Relaxed point defects in BaSiO3 (R-3m)

Each is one defect in a periodic cell, named by the atoms that it adds and removes. Nearby atoms may have rearranged, and its site needn't be the most stable one. Unless it was free, the lattice is the bulk crystal's, which may come from another functional.

One interstitial Ga atom (Ba18GaO54Si18, charge +3), loosely relaxed in r2SCAN:
91
Lattice="-2.7759 -8.0134 6.6555 -8.3278 1.6027 6.6555 -8.3278 -1.6027 -6.6555" pbc="T T T"
O -9.929 -2.547 -4.461
Si -11.11 -3.229 -3.284
Ba -8.312 -1.616 -2.438
O -6.732 -3.883 -2.172
O -11.107 -1.863 -2.199
O -9.928 -3.885 -2.127
O -5.541 -1.843 -2.15
Si -11.105 -3.239 -0.908
Si -5.562 -3.211 -0.922
Ba -11.095 -9.605 0.009
O -9.709 -7.211 -0.009
O -11.1 -4.798 0.018
Ba -8.349 -4.82 -0.019
O -5.565 -4.809 -0.003
O -15.259 -2.406 0.002
O -12.476 -2.355 0.009
O -9.728 -2.362 0.005
O -6.947 -2.412 0.004
O -13.836 -0.013 -0.015
O -8.373 -0.014 -0.01
O -2.779 0.007 0.048
O -4.192 -2.428 0.058
Si -11.113 -6.41 0.93
Si -13.906 -1.621 0.864
Si -8.305 -1.623 0.868
Si -2.779 -1.618 1.046
Ga -11.096 -0.004 2.017
O -11.103 -7.771 2.136
O -6.711 -5.828 2.141
O -15.472 -5.708 2.138
O -12.279 -5.733 2.144
O -14.955 -0.891 2.15
O -9.924 -5.733 2.163
O -2.786 -2.984 2.208
O -13.803 -2.885 2.156
O -8.394 -2.899 2.155
O -12.599 -0.857 2.197
O -9.597 -0.868 2.184
O -7.244 -0.9 2.151
O -3.964 -0.946 2.191
Ba -13.883 -8.015 2.313
Ba -8.406 -7.964 2.407
Ba -11.097 -3.294 2.425
Ba -16.66 -3.207 2.408
Ba -5.557 -3.216 2.416
Si -11.107 -6.417 3.308
Si -5.554 -6.395 3.35
Si -13.886 -1.603 3.366
Si -8.314 -1.616 3.367
Ba -13.882 -4.782 4.204
Ba -5.574 -0.009 4.215
Ba -8.33 -4.811 4.265
Ba -2.77 -4.806 4.26
O -15.486 -7.078 4.42
O -12.278 -7.092 4.422
O -9.937 -7.096 4.493
O -6.722 -7.099 4.487
O -4.386 -7.1 4.487
O -11.113 -5.062 4.492
O -16.648 -5.046 4.488
O -5.552 -5.044 4.464
O -12.698 -2.271 4.504
O -9.513 -2.277 4.495
O -7.145 -2.287 4.483
O -3.958 -2.283 4.529
O -8.34 -0.251 4.503
Ba -11.102 -0.002 4.7
Si -16.687 -6.386 5.702
Si -11.074 -6.394 5.709
Si -5.552 -6.379 5.719
Si -8.319 -1.625 5.736
Ba -13.884 -8.006 6.037
O -15.239 -5.636 6.636
O -12.529 -5.64 6.636
O -9.726 -5.608 6.645
O -6.934 -5.597 6.63
O -4.166 -5.603 6.631
O -8.321 -3.198 6.64
Ba -5.542 -3.204 6.643
Ba -8.34 -7.992 6.668
Ba -11.094 -3.225 6.677
O -9.7 -0.822 6.713
Si -13.887 -4.776 7.509
Si -8.31 -4.786 7.581
O -13.883 -6.284 8.826
O -8.322 -6.147 8.788
O -12.731 -4.225 8.794
O -9.5 -4.109 8.806
Ba -11.021 -6.357 9.062
Si -8.322 -4.785 9.955
O -9.495 -5.482 11.141

One interstitial Ga atom (Ba18GaO54Si18, charge +1), loosely relaxed in r2SCAN:
91
Lattice="-2.7759 -8.0134 6.6555 -8.3278 1.6027 6.6555 -8.3278 -1.6027 -6.6555" pbc="T T T"
O -9.925 -2.572 -4.543
Ba -8.364 -1.585 -2.371
O -9.902 -3.938 -2.202
O -11.105 -1.904 -2.207
O -6.754 -3.86 -2.135
O -5.556 -1.839 -2.091
Si -11.031 -3.366 -1.006
Si -5.544 -3.179 -0.871
O -9.728 -7.072 -0.052
O -11.066 -4.936 -0.078
O -9.634 -2.421 -0.053
Ba -11.055 -0.029 -0.109
Ba -8.287 -4.732 0.023
O -5.527 -4.746 0.024
O -12.181 -2.715 0.005
O -6.921 -2.395 0.032
O -4.184 -2.418 0.024
O -2.772 -0.078 -0.046
O -8.358 -0.022 -0.02
Ba -5.571 -0.03 0.023
Ga -13.913 -2.504 0.534
Si -11.024 -6.386 0.914
Si -2.792 -1.672 0.9
Si -8.338 -1.626 0.911
Si -13.888 -0.544 1.207
O -11.06 -7.731 2.123
O -15.509 -5.778 2.115
O -12.29 -5.729 2.097
O -8.334 -2.976 2.144
O -2.789 -2.994 2.142
O -9.517 -0.951 2.135
O -3.956 -0.94 2.138
O -9.942 -5.661 2.188
O -6.714 -5.687 2.175
O -7.157 -0.93 2.159
O -13.907 -2.99 2.35
O -15.097 -0.656 2.309
O -12.687 -0.696 2.31
Ba -13.864 -8.043 2.357
Ba -16.714 -3.252 2.413
Ba -11.091 -3.212 2.399
Ba -5.557 -3.226 2.399
Ba -8.341 -7.706 2.624
Si -11.157 -6.391 3.31
Si -5.529 -6.426 3.296
Si -8.327 -1.629 3.293
Si -2.786 -1.627 3.281
Si -13.892 -1.608 3.438
Ba -2.787 -4.859 4.217
Ba -5.552 -0.017 4.153
Ba -13.873 -4.814 4.253
Ba -8.347 -4.81 4.275
Ba -11.089 -0.019 4.271
O -4.368 -7.155 4.441
O -16.66 -4.992 4.427
O -9.558 -2.352 4.445
O -3.94 -2.354 4.434
O -12.316 -7.097 4.45
O -9.975 -7.081 4.506
O -6.708 -7.132 4.488
O -15.482 -7.048 4.515
O -11.137 -5.056 4.486
O -5.542 -5.111 4.474
O -7.194 -2.368 4.451
O -12.696 -2.266 4.512
O -8.344 -0.317 4.481
Si -5.549 -6.538 5.7
Si -11.12 -6.416 5.72
Si -16.648 -6.156 5.694
Si -8.465 -1.772 5.663
Ba -5.569 -3.571 6.512
O -4.205 -5.755 6.63
O -6.964 -5.73 6.644
O -12.499 -5.643 6.638
O -15.196 -5.39 6.551
O -8.449 -3.431 6.568
O -9.823 -0.883 6.599
Ba -8.379 1.547 6.563
O -9.772 -5.694 6.685
Ba -11.157 -3.256 6.668
O -7.305 -1.207 6.704
O -16.574 -7.345 6.88
Si -8.403 -4.869 7.582
Si -13.899 -4.787 7.562
O -13.932 -6.155 8.765
O -8.35 -6.22 8.842
O -12.696 -4.151 8.792
O -9.531 -4.187 8.831
Ba -11.141 -6.451 9.027
Si -8.326 -4.847 9.975
O -9.477 -5.467 11.206

One interstitial Ga atom (Ba18GaO54Si18, charge -1), loosely relaxed in r2SCAN:
91
Lattice="-2.7759 -8.0134 6.6555 -8.3278 1.6027 6.6555 -8.3278 -1.6027 -6.6555" pbc="T T T"
O -9.917 -2.569 -4.579
Ba -8.324 -1.567 -2.391
O -11.057 -1.834 -2.277
O -9.857 -3.892 -2.227
O -6.749 -3.85 -2.153
O -5.541 -1.839 -2.132
Si -10.962 -3.382 -0.975
Si -5.548 -3.161 -0.893
O -11.891 -7.192 -0.051
O -9.54 -2.392 -0.084
O -2.796 -0.201 -0.084
Ba -11.028 -0.059 -0.129
O -10.866 -4.841 -0.025
Ba -8.202 -4.721 0.01
O -5.541 -4.74 -0.01
O -12.053 -2.624 0.002
O -6.893 -2.369 0.02
O -4.224 -2.419 0.023
O -8.354 -0.018 0.004
O -9.412 -7.029 0.123
Ba -5.62 0.019 0.082
Ga -13.905 -2.833 0.472
Si -10.851 -6.388 0.926
Si -2.805 -1.718 0.893
Si -8.329 -1.615 0.916
Si -13.853 -0.763 1.102
O -12.24 -5.744 2.146
O -6.724 -5.725 2.097
O -8.315 -2.969 2.147
O -9.522 -0.958 2.131
O -3.954 -0.932 2.138
O -10.975 -7.759 2.237
O -15.564 -5.78 2.151
O -9.882 -5.669 2.24
O -2.795 -2.987 2.154
O -7.154 -0.924 2.183
Ba -13.872 -8.044 2.289
O -12.674 -0.791 2.262
O -15.056 -0.737 2.254
Ba -16.703 -3.266 2.405
Ba -11.076 -3.244 2.375
Ba -5.558 -3.189 2.381
O -13.902 -3.054 2.372
Ba -8.322 -7.807 2.587
Si -5.533 -6.356 3.246
Si -11.127 -6.405 3.338
Si -8.333 -1.623 3.313
Si -2.765 -1.584 3.286
Si -13.885 -1.636 3.399
O -5.525 -4.984 4.223
Ba -13.866 -4.843 4.238
Ba -2.764 -4.824 4.244
Ba -11.1 -0.054 4.216
Ba -8.345 -4.789 4.283
Ba -5.545 -0.036 4.257
O -4.369 -7.135 4.45
O -9.582 -2.339 4.426
O -15.462 -7.075 4.514
O -12.297 -7.113 4.47
O -6.724 -7.101 4.47
O -16.627 -5.003 4.453
O -11.144 -5.05 4.5
O -7.222 -2.351 4.493
O -12.695 -2.268 4.498
O -3.883 -2.323 4.466
O -8.387 -0.292 4.464
O -9.94 -7.046 4.576
Si -5.549 -6.736 5.657
Si -11.148 -6.393 5.748
Si -16.578 -6.171 5.746
Si -8.517 -1.776 5.704
O -15.131 -5.466 6.537
Ba -5.537 -3.987 6.534
O -12.578 -5.654 6.607
O -7.518 -5.59 6.645
O -8.615 -3.297 6.636
Ba -11.242 -3.245 6.633
O -9.911 -0.893 6.563
Ba -8.333 1.548 6.607
O -7.416 -1.092 6.722
O -16.514 -7.49 6.841
O -10.012 -5.634 6.803
Si -13.877 -4.839 7.533
Si -8.568 -4.796 7.608
O -12.679 -4.172 8.73
O -13.913 -6.167 8.801
O -9.59 -4.17 8.892
O -8.436 -6.245 8.969
Ba -11.158 -6.466 9.07
Si -8.334 -4.867 10.018
O -9.477 -5.434 11.293

One interstitial Ga atom (Ba18GaO54Si18, charge -3), loosely relaxed in r2SCAN:
91
Lattice="-2.7759 -8.0134 6.6555 -8.3278 1.6027 6.6555 -8.3278 -1.6027 -6.6555" pbc="T T T"
O -9.931 -2.589 -4.667
O -10.999 -1.755 -2.387
Ba -8.299 -1.542 -2.408
O -9.83 -3.837 -2.247
O -6.76 -3.818 -2.099
O -5.525 -1.828 -2.106
Si -10.918 -3.295 -0.967
Si -5.55 -3.175 -0.876
O -2.921 -0.514 -0.25
O -9.415 -2.375 -0.152
O -11.803 -7.083 -0.079
O -10.822 -4.743 0.008
Ba -8.182 -4.712 0.01
O -11.864 -2.386 -0.018
O -4.298 -2.544 0.108
O -6.862 -2.36 0.052
O -9.365 -6.995 0.159
Ga -13.999 -2.99 0.36
Si -10.806 -6.321 0.924
Si -2.849 -1.807 0.856
Si -8.301 -1.619 0.908
Si -13.872 -0.873 1.051
O -6.724 -5.742 2.115
O -8.311 -2.977 2.146
O -9.518 -0.977 2.084
O -3.965 -0.948 2.118
O -10.962 -7.735 2.234
O -15.575 -5.787 2.179
O -12.222 -5.721 2.164
O -2.797 -3.001 2.167
O -7.159 -0.927 2.188
O -12.702 -0.811 2.246
Ba -13.893 -8.028 2.275
O -9.862 -5.643 2.252
Ba -11.149 -3.226 2.325
O -15.056 -0.733 2.261
Ba -16.676 -3.253 2.398
Ba -5.562 -3.184 2.417
O -13.947 -3.002 2.426
Ba -8.306 -7.837 2.583
Si -11.111 -6.387 3.339
Si -5.525 -6.373 3.291
Si -8.35 -1.631 3.316
Si -2.747 -1.55 3.258
Si -16.67 -6.483 3.388
Si -13.902 -1.618 3.407
Ba -11.104 -0.109 4.126
O -5.501 -4.973 4.207
Ba -13.869 -4.826 4.235
Ba -2.761 -4.783 4.237
Ba -8.318 -4.781 4.299
O -4.37 -7.202 4.418
O -9.596 -2.359 4.401
O -8.454 -0.275 4.415
Ba -5.534 -0.085 4.382
O -15.469 -7.078 4.538
O -12.278 -7.098 4.468
O -6.714 -7.129 4.457
O -16.62 -5.01 4.477
O -11.132 -5.041 4.507
O -12.71 -2.268 4.525
O -7.256 -2.314 4.512
O -3.833 -2.255 4.475
O -9.921 -7.03 4.573
Si -5.547 -6.97 5.732
Si -8.578 -1.718 5.727
Si -11.132 -6.391 5.755
Si -16.569 -6.188 5.777
Ba -13.792 -8.036 6.523
O -15.122 -5.489 6.547
Ba -5.52 -4.09 6.531
O -10.035 -1.018 6.508
Ba -2.815 -7.996 6.632
O -12.557 -5.652 6.608
Ba -11.251 -3.288 6.622
O -13.883 -3.204 6.648
O -11.095 -8.001 6.657
O -7.538 -5.576 6.669
O -8.602 -3.264 6.661
O -7.634 -0.866 6.746
Ba -8.382 -7.984 6.767
O -9.998 -5.622 6.807
O -16.532 -7.508 6.873
Si -13.88 -4.84 7.553
Si -8.564 -4.759 7.618
O -12.675 -4.189 8.743
O -13.91 -6.178 8.78
O -9.593 -4.172 8.906
O -8.443 -6.257 9.008
Ba -11.148 -6.474 9.076
O -9.489 -5.419 11.319

One interstitial Ga atom (Ba18GaO54Si18, charge -2, atomic moments summing to 0.7 μB), loosely relaxed in r2SCAN:
91
Lattice="-2.7759 -8.0134 6.6555 -8.3278 1.6027 6.6555 -8.3278 -1.6027 -6.6555" pbc="T T T"
O -9.925 -2.579 -4.622
Ba -8.313 -1.559 -2.397
O -11.034 -1.788 -2.334
O -9.849 -3.861 -2.234
O -6.754 -3.841 -2.133
O -5.531 -1.843 -2.119
Si -10.939 -3.329 -0.966
Si -5.548 -3.173 -0.884
O -2.862 -0.409 -0.188
O -11.823 -7.113 -0.072
O -9.482 -2.378 -0.118
Ba -11.031 -0.051 -0.137
O -10.837 -4.775 0.002
O -5.55 -4.777 -0.015
Ba -8.186 -4.709 0.012
O -11.963 -2.495 0.007
O -6.881 -2.361 0.031
O -8.338 -0.005 0.007
O -9.375 -7.006 0.146
O -4.264 -2.497 0.067
Ga -13.941 -2.883 0.411
Si -10.811 -6.339 0.932
Si -2.826 -1.77 0.87
Si -8.315 -1.615 0.913
Si -13.864 -0.816 1.085
O -6.727 -5.739 2.102
O -8.309 -2.97 2.149
O -9.515 -0.964 2.11
O -3.962 -0.941 2.128
O -10.966 -7.743 2.236
O -15.574 -5.779 2.17
O -12.225 -5.724 2.161
O -2.798 -2.993 2.159
O -7.154 -0.924 2.187
Ba -13.882 -8.027 2.267
O -9.866 -5.649 2.257
O -12.685 -0.807 2.254
O -15.062 -0.741 2.255
Ba -16.7 -3.259 2.414
Ba -11.099 -3.23 2.368
Ba -5.558 -3.193 2.384
O -13.923 -3.03 2.379
Ba -8.315 -7.83 2.581
Si -11.117 -6.396 3.342
Si -5.529 -6.365 3.273
Si -8.337 -1.624 3.32
Si -2.758 -1.563 3.272
Si -16.669 -6.474 3.378
Si -13.893 -1.635 3.4
O -5.513 -4.968 4.205
Ba -13.873 -4.837 4.234
Ba -2.768 -4.807 4.234
Ba -11.103 -0.094 4.168
Ba -8.323 -4.792 4.293
Ba -5.538 -0.044 4.281
O -4.373 -7.174 4.429
O -9.582 -2.351 4.413
O -8.418 -0.28 4.445
O -15.467 -7.077 4.523
O -12.287 -7.105 4.47
O -6.719 -7.122 4.456
O -16.626 -5.005 4.472
O -11.14 -5.046 4.51
O -12.702 -2.278 4.503
O -7.232 -2.326 4.51
O -3.861 -2.281 4.478
O -9.927 -7.042 4.577
Si -5.554 -6.871 5.711
Si -8.553 -1.748 5.723
Si -11.138 -6.397 5.752
Si -16.574 -6.185 5.76
O -15.13 -5.483 6.537
Ba -5.533 -4.028 6.533
O -9.968 -0.972 6.541
O -12.566 -5.658 6.606
Ba -11.244 -3.265 6.626
O -8.613 -3.278 6.65
Ba -8.361 1.589 6.617
O -7.54 -5.573 6.652
O -7.527 -0.973 6.747
Ba -8.389 -7.988 6.751
O -10.009 -5.63 6.809
O -16.527 -7.51 6.851
Si -13.883 -4.848 7.545
Si -8.573 -4.768 7.616
O -12.678 -4.186 8.73
O -13.913 -6.177 8.785
O -9.594 -4.167 8.904
O -8.439 -6.248 8.99
Ba -11.15 -6.465 9.076
O -9.488 -5.425 11.308

One interstitial Ga atom (Ba18GaO54Si18, atomic moments summing to 0.8 μB), loosely relaxed in r2SCAN:
91
Lattice="-2.7759 -8.0134 6.6555 -8.3278 1.6027 6.6555 -8.3278 -1.6027 -6.6555" pbc="T T T"
O -9.926 -2.585 -4.558
Ba -8.338 -1.586 -2.388
O -9.89 -3.93 -2.191
O -11.062 -1.878 -2.243
O -6.751 -3.872 -2.147
O -5.557 -1.849 -2.114
Si -11.007 -3.328 -0.991
Si -5.545 -3.179 -0.889
O -11.057 -4.935 -0.06
O -9.495 -2.405 -0.095
Ba -11.042 -0.041 -0.102
O -9.721 -7.077 -0.039
O -5.528 -4.764 0.017
Ba -8.278 -4.742 0.024
O -6.884 -2.407 0.043
O -4.22 -2.424 0.033
O -2.8 -0.063 -0.045
Ba -5.576 -0.033 0.016
O -11.952 -2.563 0.093
Ga -13.91 -2.57 0.303
Si -11.006 -6.383 0.926
Si -2.816 -1.682 0.897
Si -8.312 -1.637 0.911
Si -13.884 -0.64 1.152
O -11.057 -7.737 2.13
O -15.514 -5.789 2.135
O -12.282 -5.745 2.112
O -9.515 -0.963 2.122
O -3.959 -0.946 2.135
O -9.93 -5.67 2.2
O -6.715 -5.69 2.174
O -8.318 -2.985 2.168
O -2.803 -3.001 2.164
O -7.155 -0.935 2.157
O -13.906 -2.976 2.284
O -15.085 -0.678 2.282
O -12.691 -0.713 2.284
Ba -13.869 -8.06 2.365
Ba -16.698 -3.257 2.42
Ba -11.105 -3.217 2.403
Ba -5.556 -3.222 2.417
Ba -8.337 -7.744 2.605
Si -11.145 -6.397 3.32
Si -5.534 -6.425 3.296
Si -8.339 -1.625 3.3
Si -2.774 -1.621 3.286
Si -13.894 -1.631 3.395
Ba -5.548 -0.031 4.146
Ba -13.875 -4.806 4.236
Ba -2.785 -4.846 4.241
Ba -8.349 -4.799 4.285
Ba -11.114 -0.017 4.251
O -4.374 -7.155 4.437
O -16.659 -5.005 4.446
O -8.387 -0.29 4.448
O -15.483 -7.059 4.517
O -12.307 -7.101 4.454
O -9.962 -7.079 4.507
O -6.717 -7.129 4.479
O -11.134 -5.06 4.495
O -5.546 -5.113 4.479
O -12.701 -2.275 4.501
O -9.573 -2.343 4.454
O -7.215 -2.33 4.49
O -3.922 -2.315 4.47
Si -5.552 -6.549 5.699
Si -11.116 -6.418 5.729
Si -16.642 -6.18 5.708
Si -8.496 -1.726 5.677
O -11.111 -8.006 6.642
O -4.201 -5.781 6.631
O -7.005 -5.744 6.642
O -12.499 -5.634 6.639
O -15.19 -5.406 6.556
Ba -5.582 -3.6 6.587
O -8.46 -3.425 6.592
O -9.953 -0.866 6.551
Ba -8.373 1.526 6.577
O -9.781 -5.683 6.689
Ba -11.164 -3.255 6.672
O -7.518 -1.053 6.788
O -16.577 -7.365 6.895
Si -8.419 -4.867 7.588
Si -13.893 -4.79 7.557
O -13.924 -6.153 8.765
O -8.364 -6.215 8.838
O -12.697 -4.146 8.8
O -9.542 -4.185 8.85
Ba -11.142 -6.453 9.032
Si -8.335 -4.852 9.985
O -9.481 -5.473 11.214

One interstitial Ga atom (Ba18GaO54Si18, charge +2, atomic moments summing to 0.8 μB), loosely relaxed in r2SCAN:
91
Lattice="-2.7759 -8.0134 6.6555 -8.3278 1.6027 6.6555 -8.3278 -1.6027 -6.6555" pbc="T T T"
O -9.928 -2.559 -4.47
Ba -8.295 -1.623 -2.433
O -6.734 -3.886 -2.169
O -11.108 -1.927 -2.235
O -9.925 -3.917 -2.132
O -5.553 -1.846 -2.122
Si -11.101 -3.248 -0.918
Si -5.562 -3.213 -0.915
Ba -11.09 -9.609 0.01
O -9.707 -7.208 -0.009
Ba -13.873 -4.802 -0.005
O -11.095 -4.797 0.014
Ba -8.336 -4.813 -0.013
O -5.57 -4.81 0.007
O -15.259 -2.412 0.015
O -12.477 -2.36 0.007
O -9.722 -2.362 0.002
O -6.947 -2.416 0.015
O -13.84 -0.016 -0.014
O -8.366 -0.015 -0.012
O -4.184 -2.426 0.056
O -2.779 0.007 0.055
Si -11.106 -6.405 0.923
Si -13.892 -1.612 0.883
Si -8.315 -1.614 0.888
Si -2.782 -1.621 1.021
Ga -11.099 -0.005 1.783
O -11.084 -7.757 2.131
O -15.489 -5.703 2.14
O -12.258 -5.719 2.139
O -6.715 -5.814 2.15
O -9.902 -5.719 2.154
O -2.785 -3.002 2.198
O -13.814 -2.898 2.16
O -8.385 -2.906 2.161
O -3.966 -0.959 2.185
O -14.971 -0.898 2.155
O -7.228 -0.902 2.159
Ba -13.883 -8.013 2.301
O -12.621 -0.872 2.304
O -9.574 -0.878 2.293
Ba -8.371 -7.982 2.403
Ba -11.094 -3.257 2.42
Ba -16.652 -3.202 2.411
Ba -5.569 -3.222 2.416
Si -11.064 -6.389 3.298
Si -5.556 -6.416 3.36
Si -2.783 -1.665 3.351
Si -13.87 -1.595 3.371
Si -8.331 -1.605 3.374
Ba -13.88 -4.768 4.209
Ba -5.586 -0.018 4.221
Ba -8.315 -4.802 4.266
Ba -2.789 -4.819 4.261
O -12.215 -7.056 4.386
O -15.545 -7.05 4.386
O -9.9 -7.081 4.493
O -6.731 -7.09 4.523
O -4.382 -7.091 4.522
O -16.676 -5.03 4.492
O -11.083 -5.036 4.491
O -5.554 -5.045 4.476
O -12.705 -2.283 4.531
O -9.506 -2.285 4.524
O -7.144 -2.285 4.491
O -3.963 -2.317 4.527
O -8.328 -0.249 4.536
Ba -11.103 0.002 4.62
Si -16.698 -6.382 5.7
Si -11.061 -6.385 5.704
Si -5.555 -6.384 5.722
Si -8.324 -1.623 5.743
Ba -13.882 -8.005 5.822
O -15.241 -5.635 6.636
O -12.528 -5.637 6.636
O -9.728 -5.607 6.648
O -6.931 -5.594 6.649
O -4.167 -5.597 6.649
Ba -8.342 -8.004 6.67
Ba -11.106 -3.224 6.674
O -8.321 -3.205 6.65
O -9.708 -0.822 6.712
Si -13.889 -4.794 7.531
Si -8.316 -4.787 7.58
O -8.342 -6.142 8.786
O -12.731 -4.211 8.802
O -9.52 -4.104 8.803
O -13.884 -6.255 8.937
Ba -11.06 -6.378 9.059
Si -8.362 -4.77 9.949
O -9.53 -5.474 11.144
